Relaxed point defects in ZnSe2Li2 (Pmm2)

Each is one defect in a periodic cell, named by the atoms that it adds and removes. Nearby atoms may have rearranged, and its site needn't be the most stable one. Unless it was free, the lattice is the bulk crystal's, which may come from another functional.

One interstitial Zn atom (Li80Se80Zn41, charge +1, atomic moments summing to 0.5 μB), relaxed in r2SCAN+rVV10:
201
Lattice="8.2057 -8.2175 0 -8.2057 -8.2175 0 0 0 -28.8563" pbc="T T T"
Se 0.016 -14.38 -28.8
Se -4.121 -6.162 -28.8
Zn -0.213 -12.133 -27.47
Zn -3.89 -8.408 -27.472
Zn 7.995 -8.41 -27.47
Zn 4.071 -8.179 -27.45
Zn -6.155 -6.163 -27.46
Zn 0.03 -4.147 -27.45
Zn -3.895 -3.914 -27.469
Zn 0.034 -8.181 -27.45
Zn 4.067 -4.144 -27.45
Se 2.05 -12.346 -26.095
Se -6.154 -8.196 -26.095
Se -2.116 -12.318 -25.981
Se 2.052 -8.252 -26.014
Se -1.988 -8.225 -25.981
Se 6.092 -8.225 -25.981
Se -1.991 -4.101 -25.981
Se 2.049 -4.074 -26.015
Li 2.051 -6.163 -24.695
Li -6.155 -10.255 -24.609
Li -2.052 -10.272 -24.618
Li 2.051 -10.288 -24.608
Li -2.017 -6.163 -24.635
Li 6.119 -6.163 -24.635
Li -2.052 -2.054 -24.618
Li -6.155 -6.163 -24.509
Li -4.04 -8.195 -24.35
Li 8.142 -8.194 -24.351
Li -0.065 -12.349 -24.35
Li 0.041 -8.233 -24.317
Li 4.061 -8.233 -24.316
Li -4.04 -4.132 -24.349
Li 0.04 -4.093 -24.316
Li 4.06 -4.094 -24.317
Se -0.006 -14.38 -23.004
Se 0.01 -10.301 -23.015
Se 4.091 -10.302 -23.015
Se -4.115 -10.242 -23.016
Se -4.098 -6.164 -23.003
Se 0.012 -6.163 -23.016
Se 4.089 -6.163 -23.016
Se 0.011 -2.024 -23.016
Zn -6.155 -10.258 -21.563
Zn -2.053 -10.271 -21.579
Zn 2.051 -10.285 -21.563
Zn -6.155 -6.164 -21.552
Zn -2.024 -6.163 -21.578
Zn 2.051 -6.163 -21.58
Zn 6.127 -6.164 -21.579
Zn -2.052 -2.054 -21.579
Se 2.051 -8.22 -20.25
Se 2.052 -4.107 -20.251
Se -2.06 -12.327 -20.247
Se 2.052 -12.332 -20.23
Se -6.154 -8.212 -20.228
Se -2.046 -8.217 -20.245
Se 6.146 -8.217 -20.245
Se -2.046 -4.109 -20.247
Zn -0.011 -12.326 -18.87
Zn -4.093 -8.218 -18.87
Zn 0.005 -8.221 -18.873
Zn 4.096 -8.221 -18.873
Zn 8.194 -8.218 -18.871
Zn -4.092 -4.109 -18.869
Zn 0.005 -4.106 -18.872
Zn 4.096 -4.105 -18.87
Se -0.011 -14.382 -17.527
Se -4.097 -10.269 -17.525
Se -0.007 -10.272 -17.524
Se 4.109 -10.27 -17.526
Se -4.093 -6.165 -17.528
Se -0.003 -6.164 -17.531
Se 4.105 -6.165 -17.533
Se -0.006 -2.053 -17.524
Zn -2.052 -10.272 -16.165
Zn 2.052 -10.275 -16.173
Zn -6.154 -6.163 -16.175
Zn -2.046 -6.164 -16.165
Zn 2.051 -6.163 -16.173
Zn 6.147 -6.162 -16.166
Zn -2.052 -2.055 -16.166
Zn 2.051 -2.053 -16.173
Se -2.052 -12.325 -14.819
Se 2.05 -12.327 -14.817
Se -6.154 -8.218 -14.82
Se -2.049 -8.219 -14.821
Se 2.052 -8.219 -14.821
Se 6.154 -8.219 -14.822
Se -2.05 -4.108 -14.819
Se 2.05 -4.107 -14.82
Zn -0.002 -12.327 -13.474
Zn -4.101 -8.218 -13.474
Zn 0.002 -8.217 -13.474
Zn 4.103 -8.218 -13.474
Zn -4.102 -4.11 -13.473
Zn 0 -4.109 -13.473
Zn 4.102 -4.11 -13.474
Zn -0.001 0 -13.473
Se 0.001 -14.38 -12.047
Se -4.104 -10.272 -12.049
Se 0.001 -10.272 -12.049
Se 4.102 -10.272 -12.049
Se -4.103 -6.164 -12.048
Se 0.002 -6.163 -12.047
Se 4.101 -6.164 -12.047
Se 0.001 -2.055 -12.049
Li -2.051 -10.272 -10.633
Li 2.052 -10.271 -10.631
Li -6.154 -6.163 -10.632
Li -2.051 -6.163 -10.632
Li 2.052 -6.163 -10.629
Li 6.154 -6.163 -10.632
Li -2.051 -2.055 -10.633
Li 2.052 -2.056 -10.631
Li 0 -12.326 -10.504
Li -4.103 -8.219 -10.504
Li 0.001 -8.218 -10.504
Li 4.102 -8.218 -10.503
Li -4.103 -4.109 -10.506
Li 0.001 -4.109 -10.503
Li 4.103 -4.109 -10.504
Li 0 -0.001 -10.506
Se -2.051 -12.325 -9.049
Se 2.052 -12.324 -9.049
Se -6.154 -8.22 -9.049
Se -2.052 -8.219 -9.049
Se 2.051 -8.218 -9.047
Se 6.155 -8.219 -9.049
Se -2.052 -4.108 -9.049
Se 2.052 -4.109 -9.047
Li 0 -12.323 -7.551
Li 4.103 -12.323 -7.551
Li -2.052 -10.272 -7.571
Li 2.051 -10.271 -7.57
Li -4.103 -8.22 -7.551
Li -6.154 -6.163 -7.581
Li -2.052 -6.163 -7.576
Li 2.051 -6.163 -7.569
Li 6.155 -6.163 -7.576
Li -2.052 -2.055 -7.571
Li 2.051 -2.056 -7.57
Li 0 -0.003 -7.551
Li -0.001 -8.217 -7.548
Li 4.104 -8.217 -7.548
Li -0.001 -4.109 -7.548
Li 4.104 -4.109 -7.548
Se 0.003 -14.381 -6.044
Se -4.102 -10.274 -6.034
Se -0.002 -10.27 -6.034
Se 4.104 -10.27 -6.033
Se -4.106 -6.163 -6.044
Se -0.005 -6.163 -6.037
Se 4.107 -6.163 -6.037
Se -0.002 -2.056 -6.033
Li -2.043 -14.38 -4.552
Li 0.004 -12.327 -4.569
Li 4.099 -12.327 -4.569
Li -8.202 -8.216 -4.569
Li -4.107 -8.216 -4.569
Li -0.004 -8.213 -4.561
Li 4.107 -8.213 -4.561
Li -6.155 -6.163 -4.562
Li -2.06 -6.163 -4.553
Li -0.004 -4.113 -4.561
Li 4.106 -4.113 -4.561
Li -2.052 -10.272 -4.538
Li 2.051 -10.258 -4.543
Li 2.051 -6.163 -4.544
Li -2.052 -2.054 -4.538
Li 2.051 -2.068 -4.542
Se -2.029 -12.334 -3.022
Se 2.051 -12.317 -3.027
Se -6.155 -8.226 -3.027
Se -2.075 -8.209 -3.022
Se 2.051 -8.205 -3.032
Se 6.177 -8.209 -3.021
Se -2.075 -4.117 -3.021
Se 2.051 -4.121 -3.032
Li 0.02 -12.263 -1.58
Li 4.082 -12.263 -1.579
Li -4.124 -8.279 -1.58
Li -0.009 -8.176 -1.612
Li 4.11 -8.175 -1.611
Li -6.155 -6.163 -1.587
Li -0.009 -4.15 -1.611
Li 4.11 -4.149 -1.612
Li 0.02 -0.062 -1.579
Li -2.052 -10.271 -1.475
Li 2.051 -10.234 -1.468
Li -2.054 -6.163 -1.508
Li 6.155 -6.162 -1.508
Li -2.052 -2.054 -1.475
Li 2.051 -2.091 -1.468
Li 2.051 -6.163 -1.429
Se -4.1 -10.35 -0.041
Se -0.004 -10.193 -0.041
Se 4.106 -10.192 -0.041
Se -0.034 -6.164 -0.014
Se 4.136 -6.161 -0.014
Se -0.004 -2.134 -0.041

Se in place of one Li atom (Li79Se81Zn40, charge +1), loosely relaxed in r2SCAN+rVV10:
200
Lattice="8.2057 -8.2175 0 -8.2057 -8.2175 0 0 0 -28.8563" pbc="T T T"
Se 4.105 -6.162 -28.845
Zn -0.206 -12.298 -27.562
Zn -3.838 -8.214 -27.561
Zn 7.998 -8.246 -27.563
Zn -3.836 -4.11 -27.561
Zn 0.016 -8.205 -27.448
Zn 4.085 -8.212 -27.438
Zn 0.016 -4.122 -27.448
Zn 4.086 -4.113 -27.438
Se 2.069 -12.241 -26.333
Se -6.138 -8.302 -26.333
Se -2.075 -12.313 -25.996
Se 2.052 -8.295 -26.018
Se -2.005 -8.177 -25.994
Se 6.13 -8.23 -25.996
Se -2.004 -4.148 -25.993
Se 2.053 -4.03 -26.018
Se 1.533 -14.381 -25.265
Li -2.076 -10.229 -24.66
Li 2.049 -6.163 -24.72
Li -2.075 -2.095 -24.659
Li 2.03 -10.337 -24.6
Li -6.176 -10.208 -24.6
Li -2.01 -6.162 -24.553
Li 6.116 -6.163 -24.64
Li -4.159 -8.088 -24.362
Li -4.159 -4.237 -24.363
Li -0.17 -12.361 -24.252
Li 4.059 -8.252 -24.308
Li 0.046 -8.219 -24.316
Li 8.036 -8.182 -24.253
Li 0.047 -4.106 -24.315
Li 4.061 -4.073 -24.308
Se 0.007 -10.286 -23.013
Se 4.094 -10.345 -23.039
Se -4.112 -10.198 -23.039
Se 0.051 -6.163 -22.998
Se 4.092 -6.162 -23.028
Se 0.007 -2.038 -23.013
Se -3.972 -6.162 -22.898
Se -0.041 -14.381 -22.812
Zn -6.139 -10.26 -21.558
Zn 2.067 -10.281 -21.558
Zn -2.059 -10.241 -21.575
Zn -6.038 -6.163 -21.559
Zn 2.068 -6.162 -21.561
Zn -2.059 -2.084 -21.575
Zn -1.996 -6.163 -21.519
Zn 6.031 -6.163 -21.482
Se -2.057 -12.297 -20.227
Se 2.079 -12.321 -20.218
Se -6.127 -8.221 -20.217
Se -2.005 -8.228 -20.2
Se 2.076 -8.224 -20.232
Se 6.149 -8.246 -20.224
Se -2.002 -4.098 -20.2
Se 2.074 -4.101 -20.232
Zn 0.02 -12.325 -18.866
Zn -8.184 -8.217 -18.865
Zn -4.071 -8.221 -18.85
Zn -4.07 -4.106 -18.855
Zn -4.099 -12.31 -18.838
Zn 0.038 -8.227 -18.833
Zn 4.107 -8.234 -18.834
Zn 0.038 -4.099 -18.83
Se 0.007 -14.38 -17.529
Se -4.084 -10.266 -17.496
Se 0.024 -10.283 -17.505
Se 4.122 -10.279 -17.497
Se -4.08 -6.163 -17.519
Se 0.027 -6.163 -17.51
Se 4.117 -6.162 -17.519
Se 0.026 -2.042 -17.505
Zn -2.037 -14.38 -16.163
Zn -6.139 -6.163 -16.173
Zn -2.029 -6.162 -16.164
Zn -6.135 -10.263 -16.138
Zn -2.026 -10.274 -16.142
Zn 2.07 -10.28 -16.138
Zn 2.073 -6.163 -16.148
Zn -2.025 -2.052 -16.143
Se -2.038 -12.334 -14.811
Se 2.064 -12.34 -14.807
Se -6.141 -8.203 -14.808
Se -2.036 -8.21 -14.814
Se 2.066 -8.216 -14.808
Se 6.165 -8.208 -14.812
Se -2.034 -4.115 -14.814
Se 2.065 -4.11 -14.808
Zn -4.089 -12.326 -13.463
Zn 0.011 -12.332 -13.462
Zn -8.194 -8.212 -13.463
Zn -4.086 -8.212 -13.465
Zn 0.013 -8.215 -13.463
Zn 4.116 -8.216 -13.462
Zn -4.085 -4.113 -13.466
Zn 0.014 -4.11 -13.463
Se 0.001 -14.38 -12.038
Se -4.099 -10.269 -12.046
Se 0.002 -10.273 -12.045
Se 4.106 -10.273 -12.045
Se -4.096 -6.163 -12.04
Se 0.003 -6.162 -12.041
Se 4.105 -6.163 -12.041
Se 0.002 -2.053 -12.045
Li -6.153 -10.271 -10.627
Li -2.05 -10.271 -10.624
Li 2.053 -10.272 -10.626
Li -6.152 -6.163 -10.623
Li -2.048 -6.163 -10.619
Li 2.053 -6.163 -10.621
Li 6.154 -6.163 -10.619
Li -2.05 -2.054 -10.623
Li -4.103 -12.324 -10.497
Li -0.001 -12.324 -10.495
Li -4.102 -8.218 -10.496
Li 0 -8.219 -10.497
Li 4.103 -8.219 -10.496
Li -4.102 -4.107 -10.497
Li 0 -4.107 -10.496
Li -0.001 -0.001 -10.496
Se 2.051 -12.325 -9.05
Se -6.155 -8.218 -9.05
Se -2.053 -12.325 -9.047
Se -2.051 -8.218 -9.047
Se 2.05 -8.218 -9.049
Se 6.153 -8.218 -9.047
Se -2.051 -4.108 -9.047
Se 2.051 -4.108 -9.049
Li 2.047 -14.38 -7.571
Li -2.053 -10.271 -7.566
Li 2.049 -10.272 -7.568
Li 6.152 -10.272 -7.566
Li -2.052 -6.163 -7.567
Li 2.05 -6.163 -7.568
Li 6.15 -6.163 -7.567
Li 2.049 -2.054 -7.569
Li -0.001 -12.325 -7.545
Li 4.1 -12.325 -7.547
Li -4.106 -8.218 -7.547
Li 0 -8.217 -7.543
Li 4.1 -8.217 -7.544
Li 0 -4.108 -7.543
Li 4.1 -4.109 -7.544
Li -0.001 0 -7.545
Se -0.003 -14.38 -6.038
Se -4.108 -10.271 -6.037
Se 0 -10.271 -6.036
Se 4.098 -10.271 -6.037
Se -4.109 -6.163 -6.042
Se 0.002 -6.163 -6.035
Se 4.097 -6.163 -6.035
Se 0 -2.054 -6.036
Li -0.005 -12.326 -4.567
Li 4.096 -12.328 -4.571
Li -4.109 -8.215 -4.571
Li 0.004 -8.217 -4.562
Li 4.094 -8.218 -4.562
Li 8.201 -8.216 -4.567
Li -2.056 -6.163 -4.554
Li 0.004 -4.108 -4.562
Li 4.094 -4.108 -4.562
Li 2.047 -14.38 -4.54
Li -2.055 -10.271 -4.549
Li 2.049 -10.27 -4.532
Li 6.151 -10.272 -4.549
Li 2.05 -6.163 -4.526
Li 6.148 -6.163 -4.546
Li 2.049 -2.056 -4.532
Se -2.062 -12.326 -3.03
Se 2.045 -12.328 -3.021
Se -6.16 -8.215 -3.02
Se -2.054 -8.214 -3.038
Se 2.052 -8.218 -3.009
Se 6.144 -8.217 -3.03
Se -2.054 -4.112 -3.038
Se 2.052 -4.107 -3.009
Li -0.012 -12.316 -1.627
Li 4.102 -12.318 -1.635
Li -4.104 -8.225 -1.634
Li -0.01 -8.203 -1.607
Li 4.106 -8.207 -1.595
Li 8.194 -8.227 -1.627
Li -0.01 -4.123 -1.607
Li 4.106 -4.118 -1.595
Li 2.04 -14.38 -1.466
Li -2.065 -10.265 -1.504
Li 2.04 -10.276 -1.459
Li 6.14 -10.278 -1.504
Li -2.032 -6.163 -1.497
Li 6.135 -6.162 -1.488
Li 2.04 -2.05 -1.459
Li 2.056 -6.163 -1.449
Se -4.078 -6.162 -0.051
Se -0.032 -14.38 -0.037
Se -4.099 -10.276 -0.017
Se 4.106 -10.267 -0.018
Se -0.036 -10.243 -0.042
Se 0.006 -6.163 -0.008
Se -0.036 -2.083 -0.043

Se in place of one Li atom (Li79Se81Zn40, charge -1), loosely relaxed in r2SCAN+rVV10:
200
Lattice="8.2057 -8.2175 0 -8.2057 -8.2175 0 0 0 -28.8563" pbc="T T T"
Se 0 -14.009 -28.751
Zn 4.081 -12.33 -27.455
Zn -4.134 -8.212 -27.456
Zn 4.131 -8.214 -27.456
Zn 4.09 -4.111 -27.456
Zn -0.017 -12.091 -27.361
Zn 0.002 -8.227 -27.442
Zn -0.002 -15.913 -27.178
Zn -0.014 -4.461 -27.168
Se -2.095 -12.261 -25.962
Se 2.07 -12.262 -25.962
Se -2.069 -8.19 -26.013
Se 2.067 -8.194 -26.011
Se -6.133 -8.156 -25.92
Se 6.127 -8.155 -25.918
Se 2.083 -4.151 -25.918
Se -2.103 -4.146 -25.923
Li 6.165 -10.257 -24.676
Li -2.091 -10.219 -24.652
Li 2.024 -2.042 -24.68
Li -2.085 -14.315 -24.624
Li 2.067 -14.316 -24.624
Li 2.073 -10.222 -24.648
Li -2.093 -6.185 -24.606
Li 2.077 -6.189 -24.603
Li -0.013 -12.291 -24.367
Li -0.008 -8.208 -24.407
Li -0.006 -16.412 -24.301
Li -4.111 -12.306 -24.302
Li 4.089 -12.304 -24.305
Li -4.126 -8.174 -24.331
Li 4.113 -8.174 -24.331
Li -0.007 -4.114 -24.285
Se -0.011 -14.34 -22.987
Se -4.117 -10.235 -22.982
Se -0.011 -10.241 -23.004
Se 4.096 -10.235 -22.981
Se -0.013 -6.186 -22.983
Se -0.011 -2.043 -22.982
Se -4.114 -6.14 -22.949
Se 4.093 -6.141 -22.948
Zn -2.053 -14.364 -21.57
Zn 2.029 -14.37 -21.573
Zn -6.161 -10.251 -21.585
Zn -2.057 -10.251 -21.592
Zn 2.032 -10.256 -21.592
Zn 6.139 -10.255 -21.584
Zn -2.058 -6.151 -21.566
Zn 2.03 -6.154 -21.568
Se -2.062 -12.303 -20.226
Se 2.036 -12.307 -20.229
Se -6.175 -8.205 -20.22
Se -2.066 -8.208 -20.219
Se 2.035 -8.211 -20.22
Se 6.145 -8.205 -20.222
Se -2.061 -4.09 -20.224
Se 2.035 -4.091 -20.228
Zn -0.012 -12.308 -18.874
Zn 4.087 -12.315 -18.877
Zn -4.121 -8.209 -18.874
Zn -0.017 -8.209 -18.869
Zn 4.088 -8.208 -18.875
Zn 8.189 -8.208 -18.866
Zn -0.012 -4.092 -18.872
Zn 4.088 -4.096 -18.878
Se -0.014 -14.365 -17.525
Se -4.118 -10.262 -17.526
Se -0.015 -10.262 -17.517
Se 4.09 -10.262 -17.527
Se -4.117 -6.153 -17.53
Se 4.089 -6.152 -17.53
Se -0.014 -6.149 -17.525
Se -0.014 -2.044 -17.517
Zn 2.038 -14.371 -16.18
Zn -2.071 -10.265 -16.176
Zn 2.04 -10.263 -16.177
Zn 6.137 -10.265 -16.175
Zn -2.068 -6.155 -16.18
Zn 2.038 -6.154 -16.181
Zn 6.138 -6.154 -16.18
Zn 2.04 -2.045 -16.175
Se -2.064 -12.319 -14.829
Se 2.04 -12.319 -14.829
Se -6.163 -8.207 -14.83
Se -2.063 -8.209 -14.83
Se 2.043 -8.208 -14.83
Se 6.144 -8.209 -14.83
Se -2.063 -4.103 -14.828
Se 2.041 -4.101 -14.83
Zn -0.014 -12.323 -13.479
Zn 4.09 -12.319 -13.477
Zn -4.114 -8.208 -13.478
Zn -0.01 -8.21 -13.482
Zn 4.093 -8.208 -13.478
Zn 8.195 -8.208 -13.479
Zn -0.012 -4.1 -13.48
Zn 4.09 -4.103 -13.477
Se 0.001 -14.376 -12.069
Se -4.103 -10.265 -12.07
Se 0.001 -10.267 -12.075
Se 4.104 -10.264 -12.07
Se -4.105 -6.157 -12.067
Se 0.001 -6.156 -12.073
Se 4.106 -6.157 -12.066
Se 0.001 -2.046 -12.073
Li -2.046 -14.379 -10.634
Li -6.153 -10.266 -10.639
Li -2.047 -10.27 -10.642
Li 2.052 -10.27 -10.641
Li 6.158 -10.265 -10.639
Li -6.154 -6.162 -10.634
Li -2.048 -6.159 -10.643
Li 2.053 -6.16 -10.642
Li -4.095 -12.32 -10.512
Li 0.005 -12.322 -10.513
Li 4.104 -12.321 -10.512
Li -8.201 -8.215 -10.505
Li -4.1 -8.213 -10.509
Li 0.005 -8.214 -10.519
Li 4.109 -8.214 -10.507
Li 0.005 -4.102 -10.518
Se -2.037 -12.325 -9.095
Se 2.05 -12.325 -9.094
Se -6.152 -8.216 -9.088
Se -2.04 -8.218 -9.099
Se 2.052 -8.219 -9.098
Se 6.164 -8.216 -9.088
Se -2.042 -4.102 -9.1
Se 2.055 -4.103 -9.099
Li -2.032 -14.381 -7.577
Li -4.091 -12.326 -7.58
Li -6.143 -10.27 -7.577
Li -2.027 -10.274 -7.587
Li 2.046 -10.274 -7.585
Li -4.092 -8.221 -7.573
Li 0.007 -8.225 -7.56
Li 4.107 -8.222 -7.571
Li -6.155 -6.163 -7.577
Li -2.037 -6.159 -7.602
Li 2.056 -6.16 -7.6
Li -4.097 -4.107 -7.579
Li 0.008 -4.099 -7.566
Li -2.044 -2.053 -7.576
Li 0.008 -12.331 -7.54
Li -8.198 -8.211 -7.525
Se 0.01 -14.375 -6.069
Se -4.061 -10.283 -6.115
Se 0.009 -10.27 -6.069
Se 4.081 -10.283 -6.112
Se -4.083 -6.159 -6.13
Se 0.009 -6.177 -6.099
Se 4.104 -6.161 -6.129
Se 0.009 -2.047 -6.089
Li 0.012 -4.094 -4.651
Li -4.061 -12.341 -4.61
Li 4.081 -12.34 -4.607
Li -6.107 -10.261 -4.578
Li 6.129 -10.259 -4.573
Li -4.052 -8.215 -4.626
Li 0.011 -8.218 -4.562
Li 4.079 -8.216 -4.621
Li -6.117 -6.175 -4.558
Li -2.055 -6.178 -4.582
Li 2.079 -6.18 -4.584
Li 6.139 -6.177 -4.556
Li 0.009 -12.338 -4.549
Li -2.039 -10.282 -4.527
Li 2.059 -10.282 -4.527
Li -8.194 -8.217 -4.427
Se -6.034 -8.216 -3.189
Se 6.06 -8.216 -3.183
Se 2.111 -4.151 -3.151
Se -2.093 -4.149 -3.145
Se -2.04 -12.324 -3.042
Se 2.058 -12.326 -3.042
Se -2.029 -8.215 -3.046
Se 2.051 -8.218 -3.045
Li 0.007 -4.472 -1.96
Li -4.125 -8.225 -1.651
Li 0.01 -12.238 -1.605
Li 0.01 -8.228 -1.619
Li 4.149 -8.234 -1.648
Li -4.095 -4.119 -1.616
Li 4.108 -4.116 -1.616
Li -1.89 -1.985 -1.484
Li 1.93 -1.962 -1.497
Li -2.083 -10.263 -1.431
Li 2.103 -10.265 -1.429
Li -6.318 -6.352 -1.441
Li 6.32 -6.339 -1.445
Li -2.104 -6.178 -1.426
Li 2.119 -6.178 -1.433
Se 0.006 -0.65 -0.336
Se 0.041 -2.968 -0.133
Se -4.171 -10.267 -0.006
Se 4.192 -10.273 -0.004
Se 0.008 -10.188 -0.015
Se 0.007 -6.257 -0.02
Se -4.168 -6.169 -0.011
Se 4.173 -6.169 -0.011

Se in place of one Li atom (Li79Se81Zn40, charge -3), loosely relaxed in r2SCAN+rVV10:
200
Lattice="8.2057 -8.2175 0 -8.2057 -8.2175 0 0 0 -28.8563" pbc="T T T"
Se 0.001 -13.874 -28.427
Se 0.004 -2.568 -28.419
Zn -8.195 -8.219 -27.834
Zn -4.089 -8.22 -27.493
Zn 4.106 -8.221 -27.496
Zn -4.095 -12.33 -27.447
Zn 0.01 -8.222 -27.441
Zn -4.097 -4.116 -27.447
Zn 0.006 -11.953 -27.231
Zn 0.008 -4.496 -27.226
Se -6.153 -8.219 -26.089
Se 6.163 -8.219 -26.09
Se -2.053 -8.219 -25.995
Se 2.066 -8.22 -25.994
Se -2.131 -12.173 -25.874
Se 2.141 -12.174 -25.874
Se -2.132 -4.269 -25.873
Se 2.144 -4.268 -25.872
Li -2.033 -14.354 -24.852
Li -2.032 -2.086 -24.854
Li 2.043 -2.086 -24.853
Li 2.043 -14.354 -24.848
Li -2.101 -10.183 -24.578
Li 2.11 -10.184 -24.578
Li -2.101 -6.257 -24.575
Li 2.111 -6.257 -24.576
Li -8.201 -8.219 -24.543
Li -4.186 -8.219 -24.451
Li 4.197 -8.22 -24.452
Li 0.005 -12.289 -24.353
Li 0.005 -8.22 -24.428
Li 0.006 -4.151 -24.352
Li -4.097 -12.329 -24.262
Li -4.098 -4.111 -24.263
Se 0.004 -14.406 -23.052
Se 0.003 -2.032 -23.053
Se -4.122 -10.227 -22.961
Se 0.004 -10.239 -22.959
Se 4.131 -10.227 -22.962
Se -4.123 -6.212 -22.96
Se 0.004 -6.2 -22.958
Se 4.131 -6.212 -22.961
Zn -2.012 -14.395 -21.644
Zn 2.02 -14.394 -21.644
Zn -2.065 -10.259 -21.596
Zn 2.074 -10.262 -21.596
Zn -2.064 -6.178 -21.595
Zn 2.074 -6.173 -21.596
Zn -2.013 -2.042 -21.644
Zn 2.02 -2.043 -21.645
Se -2.039 -12.335 -20.25
Se -2.039 -4.101 -20.25
Se 2.047 -12.336 -20.249
Se -6.176 -8.218 -20.232
Se -2.053 -8.219 -20.2
Se 2.062 -8.218 -20.203
Se 6.183 -8.218 -20.23
Se 2.048 -4.1 -20.249
Zn -4.098 -12.326 -18.929
Zn 0.004 -12.321 -18.907
Zn -8.201 -8.218 -18.871
Zn -4.124 -8.217 -18.895
Zn 0.006 -8.217 -18.878
Zn 4.129 -8.218 -18.895
Zn -4.098 -4.109 -18.928
Zn 0.004 -4.114 -18.907
Se 0.003 -14.367 -17.52
Se -4.101 -10.281 -17.536
Se 0.004 -10.278 -17.52
Se 4.107 -10.282 -17.536
Se -4.101 -6.153 -17.536
Se 0.003 -6.156 -17.52
Se 4.107 -6.153 -17.537
Se 0.003 -2.068 -17.52
Zn -2.053 -14.372 -16.181
Zn -6.146 -10.277 -16.18
Zn -2.055 -10.274 -16.182
Zn 2.062 -10.274 -16.182
Zn -6.146 -6.155 -16.181
Zn -2.054 -6.159 -16.183
Zn 2.061 -6.159 -16.182
Zn -2.053 -2.061 -16.181
Se -2.052 -12.323 -14.824
Se 2.056 -12.324 -14.824
Se -6.151 -8.216 -14.834
Se -2.054 -8.216 -14.836
Se 2.056 -8.216 -14.834
Se 6.154 -8.216 -14.834
Se -2.052 -4.11 -14.824
Se 2.056 -4.109 -14.824
Zn 0.001 -16.432 -13.48
Zn -4.101 -12.324 -13.472
Zn 0.002 -12.333 -13.476
Zn -4.103 -8.215 -13.476
Zn 0.001 -8.215 -13.487
Zn 4.106 -8.215 -13.476
Zn -4.101 -4.107 -13.471
Zn 0.002 -4.097 -13.476
Se -0.001 -14.387 -12.074
Se -4.108 -10.266 -12.07
Se -0.001 -10.27 -12.085
Se 4.107 -10.266 -12.07
Se -4.108 -6.165 -12.07
Se -0.001 -6.161 -12.085
Se 4.107 -6.165 -12.07
Se -0.001 -2.043 -12.074
Li -6.16 -10.259 -10.618
Li -2.049 -10.271 -10.635
Li 2.047 -10.271 -10.636
Li 6.158 -10.259 -10.617
Li -6.16 -6.172 -10.618
Li -2.049 -6.16 -10.634
Li 2.046 -6.159 -10.636
Li 6.158 -6.172 -10.617
Li -0.002 -12.329 -10.514
Li 4.101 -12.324 -10.504
Li -4.109 -8.216 -10.484
Li -0.002 -8.215 -10.515
Li 4.106 -8.215 -10.485
Li 8.204 -8.215 -10.465
Li -0.002 -4.101 -10.514
Li 4.101 -4.107 -10.504
Se -2.04 -12.333 -9.12
Se 2.036 -12.334 -9.121
Se -6.162 -8.215 -9.073
Se -2.04 -8.215 -9.109
Se 2.036 -8.215 -9.11
Se 6.159 -8.215 -9.074
Se -2.04 -4.097 -9.12
Se 2.036 -4.096 -9.121
Li 4.1 -12.325 -7.597
Li -2.022 -10.288 -7.59
Li 2.016 -10.289 -7.593
Li -4.096 -8.215 -7.559
Li 4.092 -8.215 -7.562
Li -2.022 -6.142 -7.589
Li 2.014 -6.141 -7.593
Li 4.099 -4.104 -7.598
Li -2.046 -14.373 -7.533
Li 2.041 -14.373 -7.532
Li -0.002 -12.345 -7.516
Li -0.002 -8.215 -7.526
Li -0.002 -4.084 -7.515
Li -2.046 -2.057 -7.532
Li 2.04 -2.057 -7.531
Li 8.203 -8.215 -7.402
Se -4.04 -10.314 -6.158
Se 4.032 -10.317 -6.163
Se -4.039 -6.115 -6.159
Se 4.031 -6.112 -6.165
Se -0.002 -14.36 -6.051
Se -0.003 -10.276 -6.089
Se -0.003 -6.155 -6.087
Se -0.002 -2.07 -6.05
Li 3.846 -8.214 -4.759
Li -3.861 -8.214 -4.746
Li -6.085 -10.26 -4.557
Li 6.078 -10.263 -4.563
Li -0.003 -8.215 -4.565
Li -6.083 -6.167 -4.56
Li 6.076 -6.164 -4.568
Li -0.003 -12.36 -4.498
Li 4.1 -12.323 -4.532
Li -2.03 -10.314 -4.497
Li 2.024 -10.314 -4.5
Li -2.03 -6.116 -4.495
Li 2.024 -6.116 -4.499
Li -0.003 -4.07 -4.495
Li 4.099 -4.106 -4.532
Li 8.199 -8.211 -3.923
Se -5.745 -8.213 -3.378
Se 5.733 -8.211 -3.402
Se -1.979 -8.216 -3.065
Se 1.975 -8.217 -3.067
Se -2.043 -12.34 -3.027
Se 2.038 -12.338 -3.03
Se -2.043 -4.091 -3.023
Se 2.039 -4.093 -3.027
Li -4.07 -8.22 -1.673
Li 4.076 -8.22 -1.679
Li -0.001 -8.219 -1.594
Li -4.11 -4.115 -1.59
Li 4.1 -4.108 -1.589
Li 0.003 -12.349 -1.468
Li 0.004 -4.09 -1.464
Li -2.065 -10.281 -1.431
Li 2.065 -10.279 -1.437
Se 8.178 -8.227 -1.357
Li -2.066 -6.155 -1.429
Li 2.065 -6.158 -1.434
Li -1.759 -14.662 -1.337
Li -6.463 -6.473 -1.331
Li -1.76 -1.788 -1.323
Li 1.745 -1.758 -1.328
Se -4.157 -10.269 -0.022
Se 4.155 -10.273 -0.024
Se 0.001 -10.156 -0.013
Se 0.001 -6.286 -0.012
Se -4.159 -6.171 -0.023
Se 4.157 -6.169 -0.026
